Relaxed structures from a DFT study of the aqueous cleavage of the Si-Si bond of SiH2(OH)-SiH2F (a cluster model of silicon) by OH⁻; 3 further explicit waters

They can include metastable forms and fragments. Learned potentials proposed many of the starting structures.

The reactants' complex (1 F, 12 H, 5 O and 2 Si atoms, charge -1, singlet), relaxed in B3LYP-D4 in a continuum of water:
20
pbc="F F F"
O -0.746 -0.242 -0.851
Si 0.336 -1.429 -0.974
Si 1.633 -1.697 0.985
F 2.406 -0.276 1.346
O -3.216 -0.517 -1.759
O 0.103 2.242 -1.089
O 1.018 2.293 1.506
O -1.322 0.564 1.666
H -3.763 -0.657 -0.973
H -0.274 -2.776 -1.213
H 1.318 -1.222 -2.087
H 2.729 -2.695 0.844
H 0.864 -2.029 2.213
H -2.282 -0.425 -1.406
H 0.775 2.266 -1.785
H -0.214 1.286 -1.058
H 0.763 2.345 0.552
H 1.628 1.537 1.545
H -1.162 0.232 0.743
H -0.592 1.2 1.796

The products' complex (1 F, 12 H, 5 O and 2 Si atoms, charge -1, singlet), relaxed in B3LYP-D4 in a continuum of water:
20
pbc="F F F"
O 1.249 1.855 -0.918
Si -0.041 1.563 -1.805
Si -1.648 0.731 1.93
F -2.509 -0.272 0.963
O -0.094 0.057 -2.527
O -0.921 -1.962 -0.866
O 2.615 0.079 0.322
O 1.2 -2.149 0.834
H -0.229 0.589 1.56
H -1.312 1.679 -1.012
H -0.158 2.495 -2.97
H -2.155 2.098 1.704
H -1.9 0.281 3.315
H -0.175 -2.055 -0.219
H -1.636 -1.552 -0.351
H -0.378 -0.692 -1.945
H 2.064 0.778 -0.194
H 3.374 -0.121 -0.245
H 0.925 -2.085 1.761
H 1.728 -1.32 0.663

An intermediate (1 F, 12 H, 5 O and 2 Si atoms, charge -1, singlet), relaxed in B3LYP-D4 in a continuum of water:
20
pbc="F F F"
O -1.897 1.168 0.022
Si -1.616 -0.464 0.453
Si 0.11 -1.175 1.772
F 1.438 -2.081 1.273
O -1.084 -0.867 -1.173
O 2.4 1.258 -0.816
O 1.557 -1.242 -1.543
O 0.009 2.609 -1.408
H -2.197 1.709 0.767
H -1.776 -0.056 2.056
H -2.838 -1.321 0.51
H -0.486 -2.023 2.841
H 0.756 0.006 2.411
H 0.573 -1.11 -1.467
H 0.857 2.161 -1.193
H 2.511 1.231 0.146
H 1.778 -1.79 -0.771
H 2.139 0.335 -1.066
H -1.565 -0.444 -1.9
H -0.669 2.095 -0.915

An intermediate (1 F, 12 H, 5 O and 2 Si atoms, charge -1, singlet), relaxed in B3LYP-D4 in a continuum of water:
20
pbc="F F F"
O 0.291 1.367 1.159
Si -0.466 2.421 0.139
Si -1.333 -1.368 1.76
F -0.608 -2.66 0.854
O -0.061 2.186 -1.436
O 2.574 0.154 0.188
O 1.136 -1.82 -1.113
O -0.574 -0.222 -2.493
H -0.236 0.512 1.403
H -0.006 3.787 0.467
H -1.932 2.282 0.327
H -1.482 -2.113 3.085
H -2.773 -1.581 1.297
H 1.815 0.632 0.601
H 1.7 -1.16 -0.642
H 3.105 -0.167 0.932
H 0.036 -0.84 -2.006
H 0.561 -2.194 -0.415
H -1.468 -0.518 -2.261
H -0.278 1.304 -1.849
